Relaxed structures: amorphous Co80Zr13Y7

A learned potential made each cell by melting and quenching, and DFT then relaxed it at 0 K.

A cell of the glass, with its volume free (Co79Y7Zr13), relaxed in r2SCAN:
99
Lattice="11.0296 0 0 0 11.0296 0 0 0 11.0296" pbc="T T T"
Co 2.389 3.039 0.037
Zr 9.581 9.442 0.048
Co 7.243 4.686 0.109
Co 5.595 0.129 0.383
Co 1.048 10.52 0.494
Zr 5.868 7.444 0.633
Co 9.091 3.055 0.776
Co 10.466 6.948 0.753
Co 3.143 0.648 0.854
Co 4.675 2.393 1.3
Co 2.823 8.892 1.278
Co 7.26 9.585 1.339
Co 0.009 4.717 1.545
Zr 0.575 2.047 1.724
Co 1.662 6.676 1.663
Co 5.468 5.118 2.032
Zr 8.333 5.873 2.1
Co 0.443 8.745 2.053
Co 7.14 3.579 2.165
Zr 2.858 4.328 2.237
Co 3.942 6.942 2.415
Co 9.017 8.276 2.35
Y 7.287 1.123 2.53
Co 1.853 10.644 2.641
Y 4.833 9.904 2.904
Co 3.336 1.503 3.091
Co 9.36 3.69 3.053
Zr 10.117 10.715 3.063
Co 5.129 3.026 3.491
Co 6.161 7.265 3.519
Co 2.328 8.313 3.547
Co 7.649 9.586 3.598
Co 0.599 3.88 3.876
Y 10.927 6.887 4.098
Co 6.982 4.878 4.238
Co 4.662 5.378 4.212
Co 2.45 6.024 4.198
Co 1.307 1.257 4.356
Co 10.023 2.041 4.379
Co 8.22 7.293 4.541
Co 2.923 10.354 4.649
Co 0.764 9.588 4.749
Co 7.709 2.735 4.81
Co 2.764 3.516 4.824
Co 4.241 7.746 4.897
Co 5.89 0.769 5.093
Co 8.346 0.451 5.212
Co 9.428 9.309 5.197
Co 3.673 1.446 5.393
Zr 9.414 4.714 5.679
Zr 6.763 9.283 5.808
Co 10.603 0.321 5.903
Zr 5.275 3.386 6.005
Co 1.287 4.968 6.043
Co 0.567 2.669 6.075
Co 2.022 7.71 6.062
Co 4.42 10.14 6.247
Co 3.547 5.695 6.275
Zr 6.451 6.37 6.375
Co 9.297 2.231 6.706
Co 9.119 7.551 6.717
Co 0.027 8.824 6.89
Co 7.059 1.532 7.015
Co 7.433 4.056 7.173
Co 4.094 8.13 7.219
Y 1.967 10.935 7.167
Co 0.258 6.421 7.394
Co 4.805 0.983 7.518
Y 2.601 3.238 8.03
Co 10.793 4.085 8.025
Co 5.007 5.003 7.998
Co 5.845 9.684 8.083
Y 8.937 10.573 8.085
Co 0.006 1.656 8.294
Co 9.117 5.769 8.272
Co 7.559 7.924 8.395
Co 3.198 6.393 8.5
Co 1.638 8.085 8.488
Co 5.837 2.938 8.716
Co 6.989 5.492 9.093
Co 5.388 7.273 9.061
Co 10.257 7.76 9.088
Zr 8.593 2.868 9.2
Co 0.447 10.055 9.249
Co 6.358 0.657 9.254
Y 3.738 9.703 9.807
Co 1.653 1.107 9.976
Co 4.225 1.662 9.97
Zr 1.15 5.62 10.047
Co 6.902 9.454 10.105
Co 0.151 3.148 10.264
Co 10.319 0.961 10.539
Zr 4.575 4.605 10.538
Co 9.563 5.09 10.516
Co 8.264 7.126 10.497
Co 3.321 7.032 10.829
Co 1.153 8.26 10.757
Co 8.056 0.625 10.904
Co 6.536 2.449 11.005

A cell of the glass, with its volume free (Co81Y7Zr13), relaxed in r2SCAN:
101
Lattice="11.0952 0 0 0 11.0952 0 0 0 11.0952" pbc="T T T"
Co 7.259 2.853 0.009
Co 10.737 3.94 0.163
Zr 4.019 4.897 0.289
Co 9.338 1.963 0.447
Co 5.137 2.444 0.358
Co 6.717 0.624 0.481
Co 4.4 8.253 0.564
Co 0.554 1.873 0.807
Zr 0.625 8.083 0.794
Co 2.909 2.085 0.886
Co 8.623 4.454 1.036
Co 8.697 7.022 1.089
Co 1.447 10.83 1.083
Y 8.826 10.09 1.284
Co 5.897 6.771 1.55
Co 6.152 4.278 1.696
Co 10.502 5.765 1.772
Co 5.886 9.719 1.758
Co 3.103 6.833 1.923
Co 4.896 0.797 2.12
Co 3.018 9.41 2.056
Y 1.658 4.293 2.324
Co 10.627 0.83 2.639
Co 4.305 3.047 2.631
Co 10.051 3.245 2.607
Co 7.446 8.13 2.728
Y 7.463 2.038 2.815
Co 9.963 7.77 2.958
Co 0.594 9.783 3.032
Co 4.667 5.384 3.121
Co 1.274 7.444 3.139
Co 4.736 8.151 3.202
Zr 7.784 5.453 3.269
Zr 2.232 0.989 3.393
Co 4.419 10.452 3.847
Co 9.57 9.862 3.94
Co 4.854 1.625 4.394
Co 0.369 2.785 4.394
Co 2.439 9.245 4.384
Co 2.95 3.509 4.623
Co 5.851 3.924 4.586
Zr 6.919 10.035 4.552
Y 10.609 5.505 4.684
Co 6.056 7.104 4.803
Co 8.611 7.77 4.875
Co 8.531 3.525 5.147
Y 3.011 6.432 5.055
Zr 9.64 1.075 5.171
Co 0.181 8.243 5.266
Co 6.85 1.883 5.701
Co 4.679 8.95 5.654
Co 0.632 10.467 5.668
Co 3.084 11.063 5.829
Co 7.658 5.782 5.902
Co 1.621 1.714 5.966
Co 5.275 0.288 6.282
Co 1.395 4.245 6.331
Co 9.329 9.566 6.279
Co 5.275 5.31 6.394
Zr 4.145 2.753 6.725
Co 7.24 8.318 6.722
Co 0.787 6.599 6.925
Co 10.806 2.813 6.991
Co 9.408 4.641 7.026
Co 7.592 0.001 7.072
Co 6.908 3.795 7.083
Zr 2.54 8.877 7.257
Co 8.602 2.21 7.436
Co 5.145 7.368 7.375
Co 10.065 0.35 7.671
Zr 9.462 7.102 7.711
Co 5.693 9.715 7.738
Co 1.281 0.256 7.829
Co 0.01 9.183 7.84
Co 1.8 2.605 8.156
Co 3.671 0.324 8.319
Y 2.906 5.375 8.35
Co 7.06 5.875 8.263
Co 8.669 9.713 8.62
Zr 6.169 1.627 8.746
Co 0.153 4.7 8.71
Co 5.551 4.194 9.109
Co 0.719 7.269 9.172
Co 10.824 2.23 9.337
Co 4.349 8.817 9.312
Zr 8.695 3.944 9.363
Co 5.002 6.55 9.533
Co 8.51 0.917 9.573
Co 3.764 2.545 9.572
Co 6.616 10.472 9.718
Co 2.068 9.557 9.798
Co 1.932 1.052 9.996
Co 9.838 8.372 10.087
Zr 10.828 10.79 10.095
Y 7.078 7.995 10.199
Co 1.724 3.44 10.375
Co 2.772 7.345 10.37
Co 9.996 6.098 10.486
Co 6.87 5.331 10.79
Co 1.278 5.651 10.921
Zr 4.074 10.95 10.945

A cell of the glass, with its volume free (Co79Y7Zr13), relaxed in r2SCAN:
99
Lattice="11.0569 0 0 0 11.0569 0 0 0 11.0569" pbc="T T T"
Co 8.759 2.134 0.043
Co 1.897 10.327 0.033
Co 3.736 5.697 0.184
Co 0.546 7.803 0.404
Co 7.803 7.289 0.498
Zr 10.573 0.368 0.759
Co 2.615 3.715 0.846
Co 5.741 9.427 0.765
Co 9.564 8.781 1.016
Co 9.984 6.246 1.055
Co 1.911 1.452 1.197
Co 5.226 4.106 1.163
Co 8.041 10.989 1.237
Co 4.356 2.041 1.505
Zr 10.89 3.51 1.529
Co 6.946 2.246 1.644
Co 3.75 10.833 1.571
Co 5.719 6.965 1.7
Y 2.992 8.078 1.703
Co 1.401 5.713 1.912
Co 6.061 0.215 2.324
Co 7.309 8.991 2.308
Y 7.67 4.789 2.374
Co 9.014 1.777 2.505
Co 1.336 10.469 2.513
Co 0.114 7.724 2.604
Co 8.691 7.318 2.987
Co 5.023 9.257 3.117
Co 0.101 1.405 3.266
Co 10.333 5.589 3.341
Y 3.935 4.951 3.431
Co 5.549 2.571 3.527
Y 9.588 10.09 3.581
Zr 2.608 1.863 3.651
Co 1.128 4.063 3.699
Co 3.044 10.128 4.021
Co 4.846 0.48 4.205
Co 1.492 6.342 4.229
Co 7.537 1.373 4.253
Zr 6.217 7.356 4.423
Co 3.437 7.803 4.379
Co 1.199 8.756 4.354
Co 6.769 10.081 4.489
Zr 9.763 3.299 4.662
Co 10.309 7.484 4.823
Co 8.488 5.907 5.093
Co 1.118 11.005 5.125
Zr 6.609 3.807 5.645
Co 10.192 0.964 5.673
Co 10.78 5.33 5.741
Co 8.281 8.357 5.666
Co 4.65 9.56 5.73
Co 4.381 2.5 5.75
Co 3.319 0.461 6.14
Co 10.579 9.492 6.134
Co 8.344 10.714 6.126
Co 6.046 0.748 6.163
Zr 1.966 3.934 6.237
Co 1.091 7.231 6.378
Co 2.415 9.129 6.411
Zr 3.809 6.632 6.539
Co 8.177 2.009 6.641
Co 6.58 6.179 6.713
Co 1.168 1.622 6.803
Co 6.568 9.277 6.951
Co 9.449 7.014 7.11
Co 10.419 3.097 7.243
Co 8.685 4.707 7.274
Co 4.504 4.213 7.409
Co 3.443 2.106 8.028
Co 0.105 8.555 8.036
Co 5.891 2.241 8.113
Co 4.642 8.531 8.104
Co 8.799 9.201 8.098
Co 4.795 11 8.066
Co 7.246 0.238 8.166
Zr 0.209 5.599 8.272
Zr 2.1 10.75 8.405
Y 9.933 0.514 8.49
Co 6.634 4.507 8.51
Co 8.159 2.632 8.82
Zr 7.331 7.203 8.849
Co 4.801 5.989 8.9
Co 2.771 4.792 9.082
Y 2.395 7.67 9.386
Co 6.343 9.527 9.426
Y 1.045 2.698 9.638
Co 9.864 7.441 9.868
Co 4.45 3.432 9.983
Co 11.034 9.537 10.058
Zr 9.033 4.76 10.159
Co 4.036 9.912 10.244
Co 3.443 1.27 10.338
Co 8.4 9.734 10.368
Co 5.094 7.67 10.487
Zr 6.031 0.828 10.557
Co 6.755 3.342 10.6
Co 0.944 5.465 10.744
Co 6.237 5.603 10.766

A cell of the glass, with its volume free (Co81Y7Zr13), relaxed in r2SCAN:
101
Lattice="11.12 0 0 0 11.12 0 0 0 11.12" pbc="T T T"
Zr 8.563 1.73 0.02
Co 10.741 0.597 0.109
Zr 8.607 9.486 0.145
Co 7.006 6.745 0.187
Y 2.281 1.287 0.437
Y 11.05 4.021 0.508
Co 7.882 4.453 0.458
Co 2.701 4.987 0.501
Co 4.642 7.12 0.812
Co 6.246 2.739 1.097
Co 11.07 6.991 1.281
Co 2.306 7.271 1.259
Co 4.058 3.49 1.504
Co 4.693 9.71 1.461
Co 4.734 1.137 1.725
Co 8.79 7.294 1.695
Y 0.236 9.733 1.777
Co 6.566 8.214 1.929
Co 6.714 10.686 1.863
Co 8.171 2.943 2.431
Co 8.747 0.465 2.458
Co 2.086 3.489 2.661
Y 6.142 5.432 2.696
Co 2.82 9.809 2.687
Co 3.367 5.551 2.819
Co 1.057 5.636 2.874
Co 4.21 7.814 3.003
Co 8.437 9.336 2.988
Y 10.924 1.861 3.162
Y 9.457 5.187 3.189
Co 2.562 0.866 3.324
Co 6.654 1.412 3.361
Co 1.649 7.839 3.538
Co 10.3 7.938 3.622
Co 4.72 10.93 3.647
Zr 4.378 2.881 3.93
Co 7.77 7.359 4.012
Co 6.095 9.164 3.967
Co 7.255 3.55 4.59
Co 9.511 10.567 4.56
Co 2.062 4.372 4.839
Co 8.604 1.589 4.893
Co 3.15 6.516 4.943
Co 3.419 8.948 4.923
Zr 1.106 10.381 5.013
Co 1.799 2.06 5.092
Co 0.491 6.333 5.052
Co 5.373 7.25 5.14
Co 6.869 11.117 5.292
Co 7.309 5.654 5.531
Co 9.407 6.687 5.614
Co 4.931 4.932 5.733
Co 10.382 8.699 5.84
Zr 3.892 0.635 6.05
Co 6.062 2.266 6.014
Co 10.759 1.313 6.131
Co 1.618 8.017 6.178
Co 5.199 9.417 6.197
Y 9.955 4.016 6.32
Zr 7.642 8.676 6.374
Co 3.569 3.235 6.552
Co 9.464 10.693 6.909
Co 1.315 3.069 7.123
Co 1.635 0.694 7.305
Co 6.972 4.131 7.347
Zr 1.966 5.558 7.286
Co 6.15 6.613 7.392
Co 3.921 7.423 7.391
Co 2.923 9.605 7.384
Co 6.076 0.04 7.536
Co 10.885 6.919 7.566
Co 8.54 6.136 7.683
Co 0.403 9.63 7.678
Zr 8.032 1.651 7.812
Co 5.237 2.086 8.185
Co 9.478 8.609 8.366
Zr 4.638 4.634 8.524
Co 5.321 9.173 8.506
Co 1.805 7.954 8.63
Co 2.883 2.18 8.724
Co 3.713 0.05 8.822
Co 10.984 4.749 8.843
Co 7.667 10.189 8.913
Zr 11.057 1.987 8.969
Co 7.402 7.869 9.088
Co 8.895 3.857 9.245
Co 9.924 10.795 9.298
Co 7.054 5.416 9.398
Co 1.375 10.721 9.449
Co 1.957 4.087 9.617
Co 5.261 7.087 9.587
Co 6.65 3.138 9.79
Co 3.175 6.42 9.863
Co 0.075 8.754 10.103
Zr 9.441 6.512 10.174
Co 0.941 6.46 10.272
Zr 5.777 0.364 10.388
Co 4.43 2.666 10.483
Zr 3.238 9.113 10.515
Co 6.091 8.953 10.828
Co 5.254 4.939 11.107
